Relaxed structures from a DFT study of these cases:
- a 2-atom W cluster on α-cristobalite SiO2(101) with 4.9 Cl per nm²
- a single W adatom on α-cristobalite SiO2(101) with 4.9 Cl per nm²
- a 3-atom W cluster on α-cristobalite SiO2(101) with 4.9 Cl per nm²
- a 4-atom W cluster on α-cristobalite SiO2(101) with 4.9 Cl per nm²
- a 5-atom W cluster on α-cristobalite SiO2(101) with 4.9 Cl per nm²
- a 6-atom W cluster on α-cristobalite SiO2(101) with 4.9 Cl per nm²

They can include metastable forms and reference structures, such as a clean host or a free molecule. Learned potentials proposed many of the starting structures, and made any amorphous part.

A slab (Cl8H8O56Si32W6), relaxed in r2SCAN+rVV10 with the first 40 atoms held:
110
Lattice="12.8567 0 0 -2.0524 12.6918 0 0 0 27.2" pbc="T T F"
H 7.08 2.814 2
H 3.353 5.987 2
H -0.375 9.16 2
H 8.755 12.333 2
H 1.73 0.184 2.474
H 10.859 3.357 2.474
H 7.132 6.53 2.474
H 3.405 9.703 2.474
O 5.86 1.102 3.332
O 2.133 4.275 3.332
O 11.262 7.448 3.332
O 7.535 10.621 3.332
Si 6.589 2.542 3.355
Si 2.862 5.715 3.355
Si -0.866 8.888 3.355
Si 8.264 12.061 3.355
Si 2.254 0.294 3.843
O 9.267 0.518 3.774
Si 11.383 3.467 3.843
O 5.539 3.691 3.774
Si 7.656 6.64 3.843
O 1.812 6.864 3.774
Si 3.929 9.813 3.843
O 10.941 10.037 3.774
O 0 2.816 3.898
O 9.129 5.989 3.898
O 5.402 9.162 3.898
O 1.675 12.335 3.898
Si 5.232 0.017 4.345
O 2.383 1.84 4.29
Si 1.505 3.19 4.345
O 11.512 5.013 4.29
Si 10.634 6.363 4.345
O 7.785 8.186 4.29
Si 6.907 9.536 4.345
O 4.058 11.359 4.29
O 7.806 2.578 4.414
O 4.078 5.75 4.414
O 0.351 8.923 4.414
O 9.48 12.096 4.414
Si 9.106 1.718 4.846
Si 5.376 4.892 4.842
Si 1.649 8.064 4.844
Si 10.777 11.238 4.843
O 10.408 2.676 4.865
O 6.679 5.847 4.865
O 2.952 9.021 4.865
O -0.775 12.193 4.866
O 5.259 0.648 5.834
O 1.542 3.829 5.832
O 10.654 6.987 5.837
O 6.932 10.166 5.835
O 8.932 1.11 6.33
O 5.174 4.281 6.318
O 1.456 7.454 6.323
O 10.568 10.64 6.324
Si 4.746 0.364 7.336
O 0.322 2.081 7.311
Si 1.038 3.536 7.336
Si 10.159 6.716 7.349
Si 6.438 9.87 7.341
O 9.431 5.276 7.387
O 5.7 8.437 7.352
O 1.994 11.604 7.355
Si 9.566 1.273 7.812
O 3.699 1.502 7.787
O 7.31 3.764 7.79
Si 5.837 4.427 7.784
O -0.019 4.662 7.802
O 3.587 6.936 7.812
Si 2.112 7.595 7.794
O 9.105 7.853 7.794
O -0.127 10.115 7.754
Si -1.606 10.758 7.785
O 5.392 11.018 7.797
O 11.043 0.618 7.86
O 9.717 2.826 8.212
O 5.987 5.98 8.199
O 2.26 9.149 8.211
O -1.47 12.314 8.215
Si 12.555 0.957 8.28
Si 8.788 4.136 8.326
Si 5.076 7.303 8.317
Si 1.347 10.471 8.304
O 5.99 0.421 8.364
O 2.274 3.58 8.374
O 11.418 6.772 8.357
O 7.685 9.923 8.359
O 8.572 0.518 8.828
Si 3.565 2.728 8.839
O 4.881 3.654 8.822
Si -0.168 5.902 8.837
O 1.158 6.816 8.828
Si 8.977 9.096 8.832
O 10.341 9.935 8.818
Si 5.232 12.267 8.799
Cl -0.172 1.778 10.177
Cl 5.06 7.954 10.228
Cl 1.25 11.114 10.215
Cl 8.701 4.735 10.252
Cl 3.332 2.058 10.721
Cl -0.456 5.257 10.721
Cl 8.723 8.23 10.686
Cl 4.847 11.566 10.702
W 11.502 0.181 11.802
W 7.04 11.86 12.113
W 8.803 10.368 12.154
W 10.138 0.778 13.665
W 10.238 11.713 13.727
W 8.058 11.25 14.489

A slab (Cl8H8O56Si32W6), relaxed in r2SCAN+rVV10 with the first 40 atoms held:
110
Lattice="12.8567 0 0 -2.0524 12.6918 0 0 0 27.2" pbc="T T F"
H 7.08 2.814 2
H 3.353 5.987 2
H -0.375 9.16 2
H 8.755 12.333 2
H 1.73 0.184 2.474
H 10.859 3.357 2.474
H 7.132 6.53 2.474
H 3.405 9.703 2.474
O 5.86 1.102 3.332
O 2.133 4.275 3.332
O 11.262 7.448 3.332
O 7.535 10.621 3.332
Si 6.589 2.542 3.355
Si 2.862 5.715 3.355
Si -0.866 8.888 3.355
Si 8.264 12.061 3.355
Si 2.254 0.294 3.843
O 9.267 0.518 3.774
Si 11.383 3.467 3.843
O 5.539 3.691 3.774
Si 7.656 6.64 3.843
O 1.812 6.864 3.774
Si 3.929 9.813 3.843
O 10.941 10.037 3.774
O 0 2.816 3.898
O 9.129 5.989 3.898
O 5.402 9.162 3.898
O 1.675 12.335 3.898
Si 5.232 0.017 4.345
O 2.383 1.84 4.29
Si 1.505 3.19 4.345
O 11.512 5.013 4.29
Si 10.634 6.363 4.345
O 7.785 8.186 4.29
Si 6.907 9.536 4.345
O 4.058 11.359 4.29
O 7.806 2.578 4.414
O 4.078 5.75 4.414
O 0.351 8.923 4.414
O 9.48 12.096 4.414
Si 9.104 1.722 4.84
Si 1.646 8.061 4.839
Si 10.777 11.237 4.85
O 10.41 2.675 4.865
Si 5.377 4.894 4.853
O 6.686 5.84 4.857
O 2.943 9.024 4.868
O -0.773 12.191 4.867
O 5.26 0.62 5.849
O 1.561 3.808 5.836
O 10.655 7.004 5.83
O 6.96 10.214 5.803
O 8.908 1.135 6.327
O 5.191 4.307 6.339
O 1.415 7.443 6.319
O 10.601 10.649 6.348
O 5.702 8.495 7.308
Si 6.404 9.923 7.29
Si 4.75 0.445 7.366
Si 1.068 3.6 7.351
Si 10.203 6.804 7.363
O 0.317 2.179 7.455
O 9.52 5.357 7.51
O 1.872 11.742 7.464
O 0.03 4.789 7.709
O 3.657 6.998 7.683
Si 2.205 7.632 7.714
O 5.376 11.119 7.678
O 11.038 0.666 7.816
Si 9.559 1.321 7.792
O 3.756 1.651 7.754
O 7.337 3.871 7.791
Si 5.864 4.561 7.798
O 9.167 7.958 7.793
Si -1.67 10.836 7.843
O -0.199 10.159 7.951
O 2.232 9.214 8.071
O 9.711 2.871 8.204
O 6.028 6.1 8.177
O -1.485 12.393 8.223
O 11.525 6.938 8.307
O 7.652 10.047 8.319
Si 1.324 10.501 8.3
O 5.979 0.445 8.414
Si 12.512 1.024 8.359
O 2.304 3.71 8.386
Si 8.803 4.197 8.373
Si 5.099 7.447 8.477
O 8.594 0.554 8.829
Si 3.609 2.856 8.83
Si -0.126 5.985 8.77
Si 8.896 9.169 8.829
Si 5.252 12.287 8.778
O 4.917 3.778 8.856
O 1.292 6.826 8.862
O 10.212 10.107 8.897
Cl 12.432 1.597 10.297
Cl 8.693 4.729 10.317
Cl 1.429 11.052 10.33
Cl -0.459 5.255 10.619
Cl 5.087 11.466 10.632
Cl 3.317 2.1 10.68
Cl 8.454 8.461 10.673
W 2.647 6.852 10.804
W 4.694 8.199 10.895
W 2.517 9.054 11.692
W 4.833 6.575 12.683
W 2.428 6.644 13.168
Cl 6.732 5.543 13.509
W 3.763 8.57 13.672

A slab (Cl8H8O56Si32W6), relaxed in PBEsol with the first 40 atoms held:
110
Lattice="12.8567 0 0 -2.0524 12.6918 0 0 0 27.2" pbc="T T F"
H 7.08 2.814 2
H 3.353 5.987 2
H -0.375 9.16 2
H 8.755 12.333 2
H 1.73 0.184 2.474
H 10.859 3.357 2.474
H 7.132 6.53 2.474
H 3.405 9.703 2.474
O 5.86 1.102 3.332
O 2.133 4.275 3.332
O 11.262 7.448 3.332
O 7.535 10.621 3.332
Si 6.589 2.542 3.355
Si 2.862 5.715 3.355
Si -0.866 8.888 3.355
Si 8.264 12.061 3.355
Si 2.254 0.294 3.843
O 9.267 0.518 3.774
Si 11.383 3.467 3.843
O 5.539 3.691 3.774
Si 7.656 6.64 3.843
O 1.812 6.864 3.774
Si 3.929 9.813 3.843
O 10.941 10.037 3.774
O 0 2.816 3.898
O 9.129 5.989 3.898
O 5.402 9.162 3.898
O 1.675 12.335 3.898
Si 5.232 0.017 4.345
O 2.383 1.84 4.29
Si 1.505 3.19 4.345
O 11.512 5.013 4.29
Si 10.634 6.363 4.345
O 7.785 8.186 4.29
Si 6.907 9.536 4.345
O 4.058 11.359 4.29
O 7.806 2.578 4.414
O 4.078 5.75 4.414
O 0.351 8.923 4.414
O 9.48 12.096 4.414
Si 9.11 1.721 4.845
Si 10.779 11.231 4.844
O 10.416 2.677 4.883
Si 5.38 4.892 4.855
O 6.686 5.849 4.882
Si 1.651 8.064 4.859
O 2.957 9.024 4.88
O -0.775 12.196 4.878
O 6.981 10.169 5.838
O 5.261 0.634 5.854
O 1.535 3.766 5.861
O 10.609 7.011 5.851
O 8.933 1.106 6.332
O 5.185 4.296 6.349
O 10.582 10.558 6.3
O 1.464 7.476 6.358
Si 4.734 0.411 7.368
Si 1.094 3.659 7.412
Si 10.18 6.899 7.428
O 5.705 8.512 7.393
Si 6.498 9.926 7.366
O 1.883 11.699 7.427
O 9.441 5.454 7.559
O 0.295 2.281 7.691
O 0.087 4.87 7.746
O 5.426 11.121 7.712
O 11.078 0.648 7.847
Si 9.611 1.342 7.786
O 3.736 1.613 7.793
O 7.377 3.826 7.774
Si 5.897 4.482 7.801
O 3.615 6.989 7.826
Si 2.148 7.673 7.821
Si -1.62 10.821 7.752
O -0.176 10.083 7.875
O -1.337 12.42 7.928
O 9.249 8.098 7.964
O 9.802 2.91 8.122
O 6.034 6.042 8.205
O 2.302 9.246 8.197
Si 12.591 0.935 8.339
Si 5.106 7.359 8.349
O 5.981 0.446 8.419
O 2.388 3.766 8.38
Si 8.844 4.202 8.369
O 11.51 6.938 8.365
Si 1.311 10.511 8.365
O 7.657 10.027 8.464
Si 5.286 12.334 8.755
O 8.613 0.624 8.851
Si 3.626 2.836 8.858
O 4.986 3.706 8.894
Si -0.108 6.041 8.852
O 1.226 6.954 8.939
O 10.198 10.373 8.905
Si 8.926 9.196 9.231
Cl 8.744 4.568 10.346
Cl 5.06 7.942 10.287
Cl 1.27 11.103 10.306
Cl 12.597 0.945 10.417
Cl 3.288 2.149 10.729
Cl -0.435 5.25 10.686
Cl 5.086 11.571 10.688
W 9.799 11.151 11.05
W 7.43 10.777 11.437
W 8.64 8.57 11.661
Cl 7.863 6.627 12.625
W 10.363 9.733 12.902
W 9.14 11.936 13.3
W 7.873 10.065 13.675

A slab (Cl8H8O56Si32W6), relaxed in rev-vdW-DF2 with the first 40 atoms held:
110
Lattice="12.8567 0 0 -2.0524 12.6918 0 0 0 27.2" pbc="T T F"
H 7.08 2.814 2
H 3.353 5.987 2
H -0.375 9.16 2
H 8.755 12.333 2
H 1.73 0.184 2.474
H 10.859 3.357 2.474
H 7.132 6.53 2.474
H 3.405 9.703 2.474
O 5.86 1.102 3.332
O 2.133 4.275 3.332
O 11.262 7.448 3.332
O 7.535 10.621 3.332
Si 6.589 2.542 3.355
Si 2.862 5.715 3.355
Si -0.866 8.888 3.355
Si 8.264 12.061 3.355
Si 2.254 0.294 3.843
O 9.267 0.518 3.774
Si 11.383 3.467 3.843
O 5.539 3.691 3.774
Si 7.656 6.64 3.843
O 1.812 6.864 3.774
Si 3.929 9.813 3.843
O 10.941 10.037 3.774
O 0 2.816 3.898
O 9.129 5.989 3.898
O 5.402 9.162 3.898
O 1.675 12.335 3.898
Si 5.232 0.017 4.345
O 2.383 1.84 4.29
Si 1.505 3.19 4.345
O 11.512 5.013 4.29
Si 10.634 6.363 4.345
O 7.785 8.186 4.29
Si 6.907 9.536 4.345
O 4.058 11.359 4.29
O 7.806 2.578 4.414
O 4.078 5.75 4.414
O 0.351 8.923 4.414
O 9.48 12.096 4.414
Si 9.107 1.714 4.864
O 10.415 2.676 4.892
Si 5.377 4.888 4.86
O 6.687 5.848 4.892
Si 1.65 8.06 4.862
O 2.96 9.022 4.892
Si 10.779 11.234 4.862
O -0.767 12.194 4.893
O 5.259 0.653 5.847
O 1.542 3.837 5.843
O 10.651 6.992 5.849
O 6.936 10.171 5.847
O 5.165 4.266 6.342
O 1.446 7.439 6.347
O 8.922 1.092 6.354
O 10.558 10.628 6.351
O 0.311 2.082 7.333
Si 4.735 0.375 7.358
Si 1.026 3.549 7.355
O 9.417 5.282 7.425
Si 10.142 6.734 7.371
O 5.69 8.435 7.38
Si 6.426 9.88 7.359
O 1.984 11.604 7.386
Si 9.573 1.257 7.84
O 3.67 1.517 7.798
O 7.316 3.722 7.816
Si 5.844 4.412 7.814
O -0.049 4.677 7.812
O 3.591 6.892 7.836
Si 2.119 7.58 7.824
O 9.077 7.88 7.804
O -0.123 10.073 7.784
Si -1.601 10.743 7.818
O 5.359 11.033 7.794
O 11.048 0.572 7.886
O 9.754 2.818 8.238
O 6.025 5.973 8.227
O 2.298 9.142 8.239
O -1.433 12.308 8.247
Si 12.563 0.946 8.317
Si 1.354 10.456 8.344
O 5.976 0.454 8.407
O 2.255 3.61 8.416
Si 8.795 4.121 8.369
O 11.4 6.807 8.397
Si 5.082 7.287 8.355
O 7.661 9.96 8.408
Si 5.216 12.27 8.833
O 8.577 0.513 8.88
Si 3.548 2.737 8.876
O 4.88 3.659 8.874
Si -0.187 5.912 8.874
O 1.157 6.821 8.881
Si 8.954 9.11 8.881
O 10.336 9.944 8.878
Cl -0.182 1.759 10.235
Cl 8.694 4.687 10.315
Cl 5.048 7.922 10.284
Cl 1.243 11.08 10.274
Cl 8.691 8.177 10.72
Cl 4.83 11.527 10.735
Cl 3.309 2.049 10.765
Cl -0.483 5.25 10.764
W 11.494 0.138 11.85
W 8.781 10.303 12.219
W 7.018 11.806 12.186
W 10.134 0.748 13.727
W 10.246 11.66 13.781
W 8.066 11.219 14.586
